Fe3InSn2 (P6/mmm)

Fe3InSn2 was derived from Fe3GaSn2 (P6/mmm; itself a constructed crystal) by replacing Ga by In.

Structure relaxed by PBEsol in the program VASP. Also run on that structure: TASK (VASP). Relaxed separately: the machine-learned potential MACE-MPA-0.

Computing times, on virtual CPUs of a shared Intel Xeon server
Method | k-points | One run
PBEsol (VASP) | 8×8×8 | not given
TASK (VASP) | 8×8×8 | not given
SCAN (GPAW) | 8×8×8 | 2.4 min on 8 CPUs
MACE-MPA-0 | n/a | under 1 s on 1 CPU
PBEsol+DMFT (w2dynamics) | 12×12×12 | not given
One run is the wall time to compute the 6-atom cell from scratch, at fixed geometry with those k-points, plus any analysis of its bands, orbitals and charges, which differs between methods. DMFT's k-points and times are for primitive cells, which can have fewer atoms, and one run covers its bands and all the iterations of its loop.

The anisotropy is the energy with the spins across an axis, as a mean over such directions, less that with them along it. Here that axis is the crystal's main axis of symmetry. It is the spin-orbit part alone, with no dipolar or shape energy, for a perfectly ordered crystal at 0 K, from the magnetic force theorem on a finer k-mesh than the one listed (in the first method, 14×14×15). In tests on 17 metals, PBEsol gave the measured sign for 16, but came within a factor of two for only 10. TASK is a meta-GGA for band gaps, whose exchange depends strongly on the kinetic energy density, with LDA correlation. Bulk Fe3InSn2 was computed with parallel spins. At its relaxed geometry under PBEsol, the lower of two antiparallel starts ends about 20 meV per magnetic atom lower, so the moment, gap and stability given are not the ground state's.

The crystal is hexagonal (P6/mmm). Its primitive cell in extended XYZ format, in Å:
6
Lattice="5.2353 0 0 -2.6176 4.5339 0 0 0 4.3375" pbc="T T T"
Fe 2.618 0 0
Fe 1.309 2.267 0
Fe -1.309 2.267 0
In 0 0 0
Sn 0 3.023 2.169
Sn 2.618 1.511 2.169

At 0 K, PBEsol finds no imaginary vibration at the zone centre.

Property | PBEsol | MACE-MPA-0 | TASK
Formation energy (eV/atom) | −0.038 | 0.040 | n/a
Spin moment per atom (μB) | 0.86 | n/a | 1.16
Volume per atom (Å³) | 17.16 | 18.09 | n/a
Magnetocrystalline anisotropy (positive for an easy axis), in meV/atom | 0.082 | n/a | n/a

It has no band gap in PBEsol, and the states at the Fermi level are mainly Fe d. Dynamical mean-field theory (PBEsol+DMFT in w2dynamics; U = 6.6 eV and J = 0.82 eV on Fe d) describes the paramagnet at 600 K. Such results depend on U and J. The paramagnet is a metal whose quasiparticles are damped, so its mass enhancement is rough. It has a mass enhancement of 3.9 and unscreened d moments of up to 1.5 μB.